Relaxed structures from a DFT study of these cases:
- solid Al(thf)Cl3; molecular crystal, hypothetical packing copied from the Ga analogue
- gaseous Al(thf)Cl3; hypothetical packing copied from the Ga analogue

They can include metastable forms, forms that only their symmetry keeps from distorting, and reference structures, such as a clean host or a free molecule. Many lattices were held, and may come from another functional.

The crystal (AlC4H8OCl3), relaxed in rev-vdW-DF2 with the lattice free:
{"group": "P2_1", "cell": {"a": 6.115, "b": 10.317, "c": 7.09, "beta": 104.82}, "sites": [["Al", "2a", 0.0684, 0.2538, 0.888], ["C", "2a", 0.3683, 0.367, 0.2488], ["C", "2a", 0.378, 0.1296, 0.2278], ["C", "2a", 0.4291, 0.8141, 0.601], ["C", "2a", 0.4985, 0.1751, 0.4312], ["Cl", "2a", 0.1214, 0.0768, 0.7507], ["Cl", "2a", 0.1373, 0.4219, 0.7369], ["Cl", "2a", 0.2587, 0.7616, 0.057], ["H", "2a", 0.2317, 0.3996, 0.3129], ["H", "2a", 0.2363, 0.0629, 0.2214], ["H", "2a", 0.2779, 0.8147, 0.6583], ["H", "2a", 0.3558, 0.6126, 0.5043], ["H", "2a", 0.3831, 0.1746, 0.5276], ["H", "2a", 0.3938, 0.8716, 0.4661], ["H", "2a", 0.4067, 0.4413, 0.1512], ["H", "2a", 0.493, 0.0907, 0.1455], ["O", "2a", 0.2798, 0.2516, 0.1252]]}

A free molecule (1 Al, 4 C, 3 Cl, 8 H and 1 O atoms), relaxed in rev-vdW-DF2:
17
pbc="F F F"
H -0.275 1.703 1.15
H -0.017 0.05 1.818
H -0.116 -1.177 -1.703
H 0.086 -1.817 -0.031
H 1.876 1.684 0.054
H 2.286 0.505 1.316
H 1.966 0.037 -1.578
H 2.38 -1.191 -0.364
Cl -2.794 -1.465 1.323
Cl -2.925 -0.574 -2.148
Cl -3.066 1.986 0.389
O -0.588 0.153 -0.187
C 0.156 0.715 0.956
C 0.247 -0.952 -0.695
C 1.605 0.709 0.479
C 1.666 -0.395 -0.614
Al -2.487 0.025 -0.164

A free molecule (1 Al, 4 C, 3 Cl, 8 H and 1 O atoms), relaxed in rev-vdW-DF2:
17
pbc="F F F"
H -1.713 1.062 0.476
H -0.278 1.95 -0.15
H 0.203 -2.004 0.776
H 1.264 -1.231 -0.458
H -1.878 0.521 -1.909
H -0.102 0.518 -2.092
H -1.799 -1.553 -0.559
H -0.627 -1.884 -1.863
Cl 2.825 1.506 0.201
Cl 2.222 -0.875 2.814
Cl 0.548 2.329 2.838
O 0.108 0.075 0.707
C -0.774 0.973 -0.088
C 0.265 -1.226 0.007
C -0.932 0.257 -1.417
C -0.854 -1.222 -1.017
Al 1.521 0.806 1.733
